Relaxed structures from a DFT study of Ti at the Σ11 (332)[1-10] symmetric tilt grain boundary in fcc Cu

They can include metastable forms and reference structures, such as a clean host or a free molecule. Learned potentials proposed many of the starting structures, and made any amorphous part.

A periodic cell (Cu247Ti), relaxed in r2SCAN with the first 40 atoms held:
248
Lattice="10.1135 0 0 5.0567 11.8591 0 0 0 24.1077" pbc="T T T"
Cu 1.264 0.145 0.593
Cu 3.793 0.145 0.593
Cu 6.321 0.145 0.593
Cu 8.849 0.145 0.593
Cu 2.528 2.314 0.646
Cu 5.057 2.314 0.646
Cu 7.585 2.314 0.646
Cu 10.113 2.314 0.646
Cu 3.793 4.415 1.07
Cu 6.321 4.415 1.07
Cu 8.849 4.415 1.07
Cu 11.377 4.415 1.07
Cu 5.057 6.715 1.414
Cu 7.585 6.715 1.414
Cu 10.113 6.715 1.414
Cu 12.641 6.715 1.414
Cu 6.321 8.959 1.498
Cu 8.849 8.959 1.498
Cu 11.377 8.959 1.498
Cu 13.906 8.959 1.498
Cu 3.793 3.03 22.609
Cu 6.321 3.03 22.609
Cu 8.849 3.03 22.609
Cu 11.377 3.03 22.609
Cu 2.528 0.786 22.694
Cu 5.057 0.786 22.694
Cu 7.585 0.786 22.694
Cu 10.113 0.786 22.694
Cu 6.321 10.344 23.037
Cu 8.849 10.344 23.037
Cu 11.377 10.344 23.037
Cu 13.906 10.344 23.037
Cu 3.793 6.074 23.515
Cu 6.321 6.074 23.515
Cu 8.849 6.074 23.515
Cu 11.377 6.074 23.515
Cu 5.057 8.244 23.462
Cu 7.585 8.244 23.462
Cu 10.113 8.244 23.462
Cu 12.641 8.244 23.462
Cu 5.057 10.943 2.354
Cu 7.586 10.944 2.36
Cu 10.114 10.947 2.362
Cu 12.642 10.944 2.361
Cu 1.265 1.301 2.698
Cu 3.794 1.301 2.699
Cu 6.32 1.301 2.699
Cu 8.849 1.301 2.698
Cu 2.529 3.442 2.983
Cu 5.057 3.443 2.982
Cu 7.585 3.442 2.983
Cu 10.113 3.443 2.981
Cu 3.792 5.644 3.292
Cu 6.322 5.644 3.291
Cu 8.849 5.644 3.291
Cu 11.378 5.644 3.291
Cu 5.057 7.881 3.567
Cu 7.586 7.877 3.575
Cu 10.114 7.878 3.574
Cu 12.642 7.878 3.575
Cu 6.32 9.93 4.177
Cu 8.85 9.931 4.179
Cu 11.376 9.931 4.181
Cu 13.906 9.93 4.177
Cu 2.529 0.219 4.617
Cu 5.056 0.22 4.62
Cu 7.583 0.219 4.616
Cu 10.113 0.216 4.602
Cu 1.264 2.398 4.919
Cu 3.794 2.399 4.921
Cu 6.319 2.399 4.92
Cu 8.848 2.399 4.918
Cu 2.529 4.579 5.204
Cu 5.057 4.582 5.205
Cu 7.585 4.579 5.203
Cu 10.114 4.581 5.201
Cu 3.798 6.778 5.503
Cu 6.319 6.778 5.502
Cu 8.85 6.775 5.509
Cu 11.379 6.775 5.51
Cu 5.058 8.886 6.013
Cu 7.588 8.89 6.014
Cu 10.114 8.889 6.017
Cu 12.641 8.889 6.015
Cu 6.32 10.99 6.528
Cu 8.851 10.994 6.539
Cu 11.377 10.994 6.54
Cu 13.907 10.99 6.528
Cu 2.529 1.33 6.846
Cu 7.586 1.329 6.846
Cu 10.115 1.319 6.824
Cu 5.058 1.33 6.851
Cu 3.795 3.512 7.134
Cu 6.325 3.512 7.133
Cu 8.853 3.513 7.128
Cu 11.38 3.513 7.129
Cu 2.539 5.696 7.416
Cu 5.06 5.691 7.428
Cu 7.581 5.695 7.415
Cu 10.116 5.691 7.423
Cu 3.795 7.843 7.842
Cu 6.322 7.842 7.842
Cu 8.85 7.842 7.849
Cu 11.379 7.843 7.85
Cu 5.057 9.879 8.479
Cu 7.585 9.886 8.475
Cu 10.114 9.883 8.484
Cu 12.642 9.885 8.475
Cu 1.266 0.25 8.744
Cu 8.85 0.249 8.742
Cu 3.792 0.265 8.762
Cu 6.323 0.264 8.762
Cu 10.118 2.458 9.045
Cu 2.531 2.476 9.071
Cu 5.061 2.474 9.07
Cu 7.59 2.475 9.07
Cu 8.838 4.632 9.345
Cu 11.394 4.632 9.346
Cu 3.799 4.622 9.351
Cu 6.317 4.621 9.351
Cu 5.057 6.845 9.669
Cu 7.574 6.842 9.662
Cu 10.113 6.827 9.666
Cu 12.653 6.843 9.662
Cu 3.79 8.805 10.581
Cu 6.321 8.805 10.58
Cu 8.85 8.795 10.578
Cu 11.373 8.796 10.578
Cu 5.057 11.045 10.64
Cu 7.595 11.037 10.638
Cu 12.633 11.037 10.638
Cu 10.114 11.052 10.642
Cu 1.296 1.462 10.953
Cu 3.809 1.501 10.984
Cu 6.316 1.501 10.985
Cu 8.829 1.46 10.95
Cu 2.561 3.606 11.423
Cu 5.06 3.612 11.412
Cu 7.559 3.605 11.418
Ti 10.117 3.616 11.448
Cu 3.802 5.794 11.452
Cu 6.314 5.793 11.453
Cu 8.825 5.841 11.46
Cu 11.402 5.845 11.46
Cu 6.32 11.704 12.645
Cu 8.849 11.7 12.644
Cu 11.377 11.698 12.644
Cu 13.904 11.703 12.644
Cu 5.055 9.541 12.715
Cu 7.583 9.539 12.71
Cu 10.112 9.54 12.711
Cu 12.642 9.539 12.711
Cu 3.788 7.441 13.13
Cu 6.32 7.441 13.13
Cu 8.846 7.455 13.156
Cu 11.374 7.457 13.157
Cu 2.522 5.147 13.471
Cu 5.055 5.148 13.465
Cu 7.588 5.147 13.471
Cu 10.113 5.204 13.5
Cu 1.278 2.921 13.643
Cu 3.799 2.905 13.573
Cu 6.317 2.907 13.574
Cu 8.837 2.926 13.645
Cu 2.531 0.902 14.417
Cu 5.056 0.906 14.411
Cu 7.581 0.903 14.417
Cu 10.112 0.913 14.41
Cu 6.318 10.557 14.757
Cu 8.847 10.554 14.757
Cu 11.376 10.554 14.758
Cu 13.904 10.557 14.757
Cu 5.055 8.415 15.045
Cu 7.578 8.416 15.054
Cu 10.111 8.417 15.063
Cu 12.645 8.415 15.055
Cu 3.793 6.217 15.355
Cu 6.317 6.217 15.355
Cu 8.839 6.226 15.381
Cu 11.385 6.226 15.382
Cu 5.056 3.994 15.639
Cu 2.538 4.002 15.662
Cu 7.575 4.003 15.662
Cu 10.114 4.004 15.659
Cu 1.267 1.932 16.239
Cu 3.792 1.934 16.229
Cu 6.322 1.935 16.229
Cu 8.846 1.933 16.24
Cu 5.057 11.643 16.666
Cu 7.585 11.64 16.671
Cu 10.114 11.641 16.67
Cu 12.643 11.641 16.672
Cu 6.321 9.46 16.98
Cu 8.848 9.462 16.984
Cu 11.38 9.462 16.984
Cu 13.908 9.46 16.98
Cu 5.056 7.279 17.272
Cu 7.579 7.279 17.281
Cu 10.113 7.278 17.283
Cu 12.647 7.279 17.282
Cu 3.798 5.089 17.588
Cu 6.317 5.089 17.587
Cu 8.85 5.086 17.593
Cu 11.38 5.085 17.595
Cu 2.529 2.97 18.083
Cu 5.056 2.97 18.077
Cu 7.584 2.971 18.083
Cu 10.113 2.969 18.082
Cu 1.262 0.86 18.591
Cu 3.79 0.861 18.586
Cu 6.32 0.862 18.586
Cu 8.848 0.86 18.591
Cu 5.056 10.528 18.896
Cu 7.584 10.529 18.9
Cu 10.114 10.528 18.902
Cu 12.643 10.529 18.9
Cu 3.792 8.346 19.196
Cu 6.318 8.346 19.196
Cu 8.847 8.345 19.196
Cu 11.377 8.345 19.196
Cu 5.056 6.167 19.504
Cu 7.584 6.163 19.505
Cu 10.113 6.164 19.507
Cu 12.642 6.163 19.505
Cu 3.793 4.008 19.924
Cu 6.32 4.008 19.923
Cu 8.849 4.007 19.928
Cu 11.377 4.006 19.928
Cu 2.528 1.955 20.53
Cu 5.056 1.956 20.53
Cu 7.584 1.955 20.529
Cu 10.113 1.956 20.532
Cu 6.321 11.583 20.812
Cu 8.85 11.585 20.811
Cu 11.379 11.585 20.811
Cu 13.908 11.583 20.812
Cu 5.057 9.385 21.124
Cu 7.585 9.384 21.123
Cu 10.113 9.383 21.126
Cu 12.642 9.385 21.123
Cu 3.792 7.241 21.417
Cu 6.322 7.241 21.416
Cu 8.85 7.241 21.416
Cu 11.379 7.241 21.417
Cu 2.529 5.016 21.748
Cu 5.057 5.018 21.746
Cu 7.585 5.016 21.748
Cu 10.114 5.018 21.748

A periodic cell (Cu247Ti), relaxed in r2SCAN with the first 40 atoms held:
248
Lattice="10.1135 0 0 5.0567 11.8591 0 0 0 24.1077" pbc="T T T"
Cu 1.264 0.145 0.593
Cu 3.793 0.145 0.593
Cu 6.321 0.145 0.593
Cu 8.849 0.145 0.593
Cu 2.528 2.314 0.646
Cu 5.057 2.314 0.646
Cu 7.585 2.314 0.646
Cu 10.113 2.314 0.646
Cu 3.793 4.415 1.07
Cu 6.321 4.415 1.07
Cu 8.849 4.415 1.07
Cu 11.377 4.415 1.07
Cu 5.057 6.715 1.414
Cu 7.585 6.715 1.414
Cu 10.113 6.715 1.414
Cu 12.641 6.715 1.414
Cu 6.321 8.959 1.498
Cu 8.849 8.959 1.498
Cu 11.377 8.959 1.498
Cu 13.906 8.959 1.498
Cu 3.793 3.03 22.609
Cu 6.321 3.03 22.609
Cu 8.849 3.03 22.609
Cu 11.377 3.03 22.609
Cu 2.528 0.786 22.694
Cu 5.057 0.786 22.694
Cu 7.585 0.786 22.694
Cu 10.113 0.786 22.694
Cu 6.321 10.344 23.037
Cu 8.849 10.344 23.037
Cu 11.377 10.344 23.037
Cu 13.906 10.344 23.037
Cu 3.793 6.074 23.515
Cu 6.321 6.074 23.515
Cu 8.849 6.074 23.515
Cu 11.377 6.074 23.515
Cu 5.057 8.244 23.462
Cu 7.585 8.244 23.462
Cu 10.113 8.244 23.462
Cu 12.641 8.244 23.462
Cu 5.055 10.947 2.361
Cu 7.586 10.947 2.362
Cu 10.114 10.945 2.365
Cu 12.64 10.945 2.364
Cu 1.264 1.302 2.697
Cu 3.793 1.299 2.7
Cu 6.321 1.3 2.701
Cu 8.848 1.299 2.699
Cu 2.528 3.443 2.982
Cu 5.06 3.446 2.978
Cu 7.581 3.446 2.977
Cu 10.113 3.443 2.982
Cu 3.791 5.645 3.291
Cu 6.321 5.644 3.291
Cu 8.851 5.645 3.291
Cu 11.377 5.646 3.293
Cu 5.054 7.877 3.574
Cu 7.588 7.878 3.573
Cu 10.116 7.884 3.574
Cu 12.64 7.884 3.574
Cu 6.32 9.921 4.162
Cu 8.847 9.936 4.185
Cu 11.376 9.939 4.188
Cu 13.906 9.935 4.185
Cu 2.528 0.222 4.615
Cu 5.054 0.22 4.627
Cu 7.586 0.22 4.626
Cu 10.112 0.221 4.614
Cu 1.263 2.402 4.917
Cu 3.802 2.41 4.907
Cu 6.32 2.401 4.921
Cu 8.838 2.41 4.907
Cu 2.527 4.581 5.206
Cu 5.056 4.585 5.202
Cu 7.585 4.585 5.202
Cu 10.114 4.581 5.205
Cu 3.789 6.777 5.505
Cu 6.321 6.776 5.503
Cu 8.852 6.778 5.505
Cu 11.378 6.777 5.51
Cu 5.055 8.888 6.014
Cu 7.586 8.888 6.015
Cu 10.113 8.896 6.019
Cu 12.641 8.896 6.019
Cu 6.32 10.983 6.511
Cu 8.841 10.994 6.559
Cu 11.378 10.996 6.555
Cu 13.913 10.993 6.557
Cu 2.551 1.344 6.831
Cu 5.062 1.336 6.849
Cu 7.579 1.336 6.849
Cu 10.094 1.345 6.83
Cu 3.799 3.525 7.131
Cu 6.322 3.522 7.13
Cu 8.845 3.525 7.13
Cu 11.379 3.504 7.137
Cu 2.523 5.686 7.426
Cu 5.059 5.699 7.424
Cu 7.585 5.699 7.423
Cu 10.12 5.687 7.426
Cu 3.781 7.828 7.834
Cu 6.321 7.84 7.834
Cu 8.86 7.829 7.833
Cu 11.377 7.846 7.843
Cu 5.043 9.854 8.508
Cu 7.596 9.853 8.51
Cu 10.116 9.878 8.505
Cu 12.635 9.877 8.504
Ti 1.264 0.277 8.804
Cu 3.828 0.269 8.777
Cu 6.32 0.272 8.772
Cu 8.814 0.268 8.773
Cu 2.545 2.52 9.083
Cu 5.062 2.488 9.071
Cu 7.581 2.488 9.07
Cu 10.099 2.519 9.081
Cu 6.32 4.635 9.349
Cu 11.377 4.648 9.356
Cu 3.807 4.656 9.35
Cu 8.834 4.654 9.351
Cu 5.061 6.868 9.668
Cu 7.579 6.867 9.668
Cu 10.112 6.853 9.668
Cu 12.641 6.853 9.668
Cu 3.782 8.789 10.623
Cu 6.319 8.819 10.62
Cu 8.856 8.788 10.625
Cu 11.376 8.802 10.608
Cu 5.018 11.025 10.688
Cu 7.621 11.023 10.689
Cu 10.124 11.058 10.662
Cu 12.631 11.059 10.662
Cu 3.785 1.523 10.987
Cu 6.323 1.523 10.99
Cu 8.862 1.522 10.985
Cu 1.267 1.557 11.057
Cu 5.057 3.635 11.395
Cu 7.587 3.635 11.394
Cu 2.534 3.655 11.403
Cu 10.109 3.654 11.403
Cu 6.321 5.817 11.448
Cu 3.796 5.822 11.451
Cu 8.845 5.82 11.452
Cu 11.377 5.829 11.457
Cu 10.111 9.564 12.73
Cu 12.641 9.564 12.729
Cu 6.319 11.707 12.655
Cu 8.858 11.736 12.666
Cu 11.376 11.737 12.663
Cu 13.894 11.738 12.666
Cu 5.05 9.549 12.753
Cu 7.588 9.549 12.755
Cu 3.787 7.452 13.136
Cu 6.318 7.45 13.136
Cu 8.849 7.452 13.137
Cu 11.375 7.463 13.141
Cu 1.265 2.921 13.548
Cu 3.792 2.905 13.531
Cu 6.321 2.903 13.526
Cu 8.851 2.905 13.532
Cu 2.527 5.158 13.459
Cu 5.057 5.151 13.456
Cu 7.583 5.151 13.457
Cu 10.112 5.157 13.459
Cu 2.523 0.932 14.423
Cu 5.055 0.935 14.433
Cu 7.584 0.936 14.432
Cu 10.116 0.932 14.424
Cu 6.318 10.568 14.774
Cu 8.845 10.57 14.77
Cu 11.375 10.568 14.768
Cu 13.906 10.571 14.768
Cu 5.055 8.414 15.057
Cu 7.583 8.414 15.059
Cu 10.11 8.421 15.054
Cu 12.641 8.421 15.053
Cu 3.791 6.211 15.349
Cu 8.847 6.211 15.35
Cu 6.319 6.21 15.351
Cu 11.376 6.212 15.352
Cu 2.53 3.982 15.625
Cu 5.056 3.976 15.619
Cu 7.585 3.976 15.619
Cu 10.112 3.982 15.626
Cu 1.264 1.936 16.249
Cu 3.789 1.933 16.251
Cu 6.321 1.934 16.253
Cu 8.851 1.933 16.252
Cu 5.056 11.644 16.681
Cu 7.584 11.645 16.681
Cu 10.113 11.642 16.68
Cu 12.642 11.642 16.679
Cu 6.321 9.458 16.985
Cu 8.849 9.46 16.983
Cu 11.378 9.457 16.986
Cu 13.907 9.46 16.982
Cu 5.056 7.269 17.27
Cu 7.584 7.269 17.271
Cu 10.113 7.271 17.268
Cu 12.64 7.271 17.268
Cu 3.794 5.077 17.57
Cu 6.322 5.074 17.568
Cu 8.849 5.077 17.57
Cu 11.378 5.076 17.573
Cu 2.528 2.971 18.087
Cu 5.056 2.971 18.086
Cu 7.585 2.971 18.087
Cu 10.114 2.971 18.088
Cu 1.263 0.861 18.596
Cu 3.791 0.861 18.598
Cu 6.319 0.86 18.596
Cu 8.847 0.86 18.599
Cu 5.056 10.524 18.904
Cu 7.584 10.524 18.903
Cu 10.113 10.524 18.903
Cu 12.641 10.525 18.902
Cu 3.79 8.339 19.19
Cu 6.319 8.338 19.192
Cu 8.848 8.339 19.19
Cu 11.376 8.338 19.194
Cu 5.056 6.157 19.494
Cu 7.583 6.156 19.495
Cu 10.113 6.157 19.494
Cu 12.64 6.158 19.494
Cu 3.792 4.009 19.924
Cu 6.32 4.008 19.925
Cu 8.848 4.009 19.924
Cu 11.377 4.008 19.928
Cu 2.528 1.956 20.535
Cu 5.056 1.957 20.534
Cu 7.584 1.957 20.535
Cu 10.112 1.957 20.535
Cu 6.321 11.582 20.814
Cu 8.85 11.581 20.815
Cu 11.378 11.582 20.814
Cu 13.907 11.581 20.815
Cu 5.057 9.378 21.124
Cu 7.584 9.379 21.124
Cu 10.113 9.38 21.124
Cu 12.641 9.38 21.124
Cu 3.793 7.235 21.41
Cu 6.321 7.235 21.411
Cu 8.85 7.235 21.41
Cu 11.378 7.236 21.414
Cu 2.529 5.018 21.746
Cu 5.057 5.017 21.747
Cu 7.585 5.016 21.747
Cu 10.113 5.017 21.746

A periodic cell (Cu247Ti), relaxed in r2SCAN with the first 40 atoms held:
248
Lattice="10.1135 0 0 5.0567 11.8591 0 0 0 24.1077" pbc="T T T"
Cu 1.264 0.145 0.593
Cu 3.793 0.145 0.593
Cu 6.321 0.145 0.593
Cu 8.849 0.145 0.593
Cu 2.528 2.314 0.646
Cu 5.057 2.314 0.646
Cu 7.585 2.314 0.646
Cu 10.113 2.314 0.646
Cu 3.793 4.415 1.07
Cu 6.321 4.415 1.07
Cu 8.849 4.415 1.07
Cu 11.377 4.415 1.07
Cu 5.057 6.715 1.414
Cu 7.585 6.715 1.414
Cu 10.113 6.715 1.414
Cu 12.641 6.715 1.414
Cu 6.321 8.959 1.498
Cu 8.849 8.959 1.498
Cu 11.377 8.959 1.498
Cu 13.906 8.959 1.498
Cu 3.793 3.03 22.609
Cu 6.321 3.03 22.609
Cu 8.849 3.03 22.609
Cu 11.377 3.03 22.609
Cu 2.528 0.786 22.694
Cu 5.057 0.786 22.694
Cu 7.585 0.786 22.694
Cu 10.113 0.786 22.694
Cu 6.321 10.344 23.037
Cu 8.849 10.344 23.037
Cu 11.377 10.344 23.037
Cu 13.906 10.344 23.037
Cu 3.793 6.074 23.515
Cu 6.321 6.074 23.515
Cu 8.849 6.074 23.515
Cu 11.377 6.074 23.515
Cu 5.057 8.244 23.462
Cu 7.585 8.244 23.462
Cu 10.113 8.244 23.462
Cu 12.641 8.244 23.462
Cu 5.057 10.938 2.349
Cu 7.587 10.946 2.364
Cu 10.113 10.948 2.366
Cu 12.64 10.946 2.363
Cu 1.265 1.303 2.698
Cu 3.794 1.303 2.702
Cu 6.319 1.303 2.702
Cu 8.848 1.303 2.697
Cu 2.528 3.445 2.983
Cu 5.056 3.448 2.985
Cu 7.584 3.445 2.983
Cu 10.113 3.446 2.98
Cu 8.849 5.648 3.292
Cu 11.377 5.649 3.293
Cu 3.796 5.651 3.288
Cu 6.318 5.651 3.287
Cu 5.058 7.882 3.574
Cu 7.588 7.884 3.574
Cu 10.114 7.885 3.575
Cu 12.639 7.884 3.574
Cu 6.321 9.933 4.18
Cu 8.85 9.938 4.187
Cu 11.375 9.938 4.187
Cu 13.904 9.933 4.179
Cu 2.527 0.227 4.624
Cu 5.055 0.228 4.627
Cu 7.583 0.226 4.623
Cu 10.112 0.212 4.59
Cu 1.264 2.406 4.915
Cu 3.791 2.406 4.925
Cu 6.321 2.406 4.924
Cu 8.848 2.405 4.915
Cu 2.538 4.596 5.193
Cu 5.057 4.59 5.207
Cu 7.575 4.596 5.193
Cu 10.113 4.589 5.202
Cu 3.792 6.785 5.507
Cu 6.322 6.785 5.507
Cu 8.85 6.781 5.511
Cu 11.377 6.781 5.512
Cu 5.056 8.892 6.015
Cu 7.587 8.896 6.02
Cu 10.113 8.894 6.022
Cu 12.639 8.895 6.02
Cu 6.321 10.991 6.532
Cu 8.848 11.002 6.548
Cu 11.377 11.002 6.548
Cu 13.905 10.991 6.532
Cu 10.115 1.315 6.809
Cu 2.526 1.341 6.858
Cu 5.058 1.34 6.853
Cu 7.59 1.34 6.858
Cu 3.799 3.529 7.134
Cu 6.316 3.529 7.135
Cu 8.832 3.533 7.118
Cu 11.398 3.532 7.118
Cu 2.536 5.714 7.428
Cu 5.058 5.713 7.428
Cu 7.579 5.713 7.427
Cu 10.114 5.69 7.432
Cu 8.856 7.844 7.851
Cu 11.371 7.844 7.851
Cu 3.794 7.859 7.851
Cu 6.321 7.859 7.85
Cu 5.056 9.895 8.488
Cu 7.598 9.882 8.488
Cu 10.112 9.898 8.49
Cu 12.628 9.881 8.489
Cu 1.289 0.244 8.755
Cu 8.826 0.243 8.755
Cu 3.801 0.277 8.771
Cu 6.313 0.277 8.771
Cu 2.562 2.487 9.09
Cu 5.058 2.488 9.074
Cu 7.554 2.486 9.087
Ti 10.115 2.456 9.102
Cu 3.801 4.647 9.351
Cu 6.313 4.646 9.351
Cu 8.829 4.668 9.352
Cu 11.398 4.67 9.353
Cu 5.056 6.866 9.682
Cu 7.575 6.881 9.685
Cu 10.113 6.866 9.685
Cu 12.651 6.883 9.686
Cu 8.849 8.828 10.586
Cu 11.375 8.829 10.587
Cu 3.799 8.853 10.573
Cu 6.313 8.851 10.574
Cu 5.058 11.114 10.644
Cu 7.59 11.071 10.652
Cu 10.113 11.068 10.654
Cu 12.637 11.072 10.651
Cu 3.812 1.523 11.005
Cu 6.306 1.524 11.005
Cu 1.309 1.522 11.075
Cu 8.806 1.525 11.076
Cu 2.527 3.642 11.404
Cu 5.056 3.639 11.4
Cu 7.585 3.643 11.404
Cu 10.113 3.647 11.445
Cu 3.792 5.81 11.456
Cu 6.321 5.81 11.455
Cu 8.85 5.817 11.459
Cu 11.378 5.816 11.46
Cu 5.057 9.524 12.712
Cu 7.587 9.536 12.715
Cu 10.114 9.547 12.722
Cu 12.64 9.537 12.715
Cu 6.316 11.666 12.668
Cu 8.845 11.709 12.654
Cu 11.382 11.71 12.653
Cu 13.912 11.668 12.666
Cu 3.79 7.44 13.142
Cu 6.321 7.44 13.141
Cu 8.849 7.448 13.14
Cu 11.376 7.449 13.14
Cu 3.793 2.905 13.542
Cu 6.323 2.905 13.541
Cu 5.057 5.147 13.461
Cu 2.528 5.153 13.467
Cu 7.585 5.153 13.466
Cu 10.113 5.175 13.481
Cu 1.265 2.921 13.573
Cu 8.851 2.92 13.571
Cu 2.524 0.919 14.411
Cu 5.056 0.918 14.416
Cu 7.59 0.919 14.409
Cu 10.114 0.915 14.415
Cu 6.318 10.548 14.774
Cu 13.908 10.549 14.773
Cu 8.849 10.556 14.762
Cu 11.377 10.556 14.762
Cu 5.056 8.406 15.055
Cu 7.585 8.411 15.052
Cu 10.113 8.411 15.054
Cu 12.641 8.411 15.052
Cu 3.793 6.206 15.358
Cu 6.318 6.207 15.358
Cu 8.844 6.214 15.365
Cu 11.381 6.213 15.365
Cu 2.532 3.981 15.634
Cu 5.058 3.977 15.628
Cu 7.583 3.981 15.633
Cu 10.114 3.986 15.637
Cu 1.264 1.929 16.237
Cu 3.792 1.926 16.238
Cu 6.322 1.926 16.236
Cu 8.85 1.929 16.236
Cu 5.058 11.638 16.676
Cu 7.586 11.637 16.672
Cu 10.114 11.636 16.672
Cu 12.642 11.638 16.671
Cu 6.322 9.452 16.986
Cu 8.852 9.455 16.983
Cu 11.379 9.455 16.982
Cu 13.908 9.452 16.985
Cu 5.057 7.268 17.274
Cu 7.583 7.271 17.275
Cu 10.114 7.27 17.274
Cu 12.644 7.27 17.275
Cu 3.795 5.075 17.578
Cu 6.322 5.075 17.578
Cu 8.85 5.076 17.579
Cu 11.38 5.075 17.579
Cu 2.529 2.965 18.081
Cu 5.057 2.964 18.08
Cu 7.586 2.965 18.08
Cu 10.114 2.964 18.082
Cu 1.263 0.857 18.591
Cu 3.792 0.856 18.591
Cu 6.319 0.857 18.59
Cu 8.848 0.857 18.59
Cu 5.057 10.522 18.901
Cu 7.586 10.523 18.901
Cu 10.114 10.524 18.9
Cu 12.642 10.523 18.9
Cu 3.792 8.339 19.195
Cu 6.318 8.338 19.196
Cu 8.848 8.338 19.194
Cu 11.376 8.339 19.193
Cu 5.056 6.156 19.499
Cu 7.584 6.157 19.499
Cu 10.113 6.157 19.498
Cu 12.642 6.157 19.498
Cu 3.792 4.004 19.923
Cu 6.321 4.003 19.923
Cu 8.849 4.004 19.924
Cu 11.377 4.004 19.924
Cu 2.528 1.952 20.53
Cu 5.056 1.953 20.532
Cu 7.585 1.952 20.53
Cu 10.113 1.953 20.532
Cu 6.322 11.581 20.812
Cu 8.85 11.581 20.813
Cu 11.378 11.581 20.813
Cu 13.907 11.581 20.812
Cu 5.057 9.382 21.125
Cu 7.585 9.379 21.125
Cu 10.113 9.381 21.124
Cu 12.642 9.38 21.125
Cu 3.794 7.237 21.414
Cu 6.321 7.237 21.415
Cu 8.85 7.236 21.413
Cu 11.378 7.236 21.413
Cu 2.529 5.015 21.746
Cu 5.057 5.016 21.745
Cu 7.585 5.015 21.746
Cu 10.114 5.016 21.745
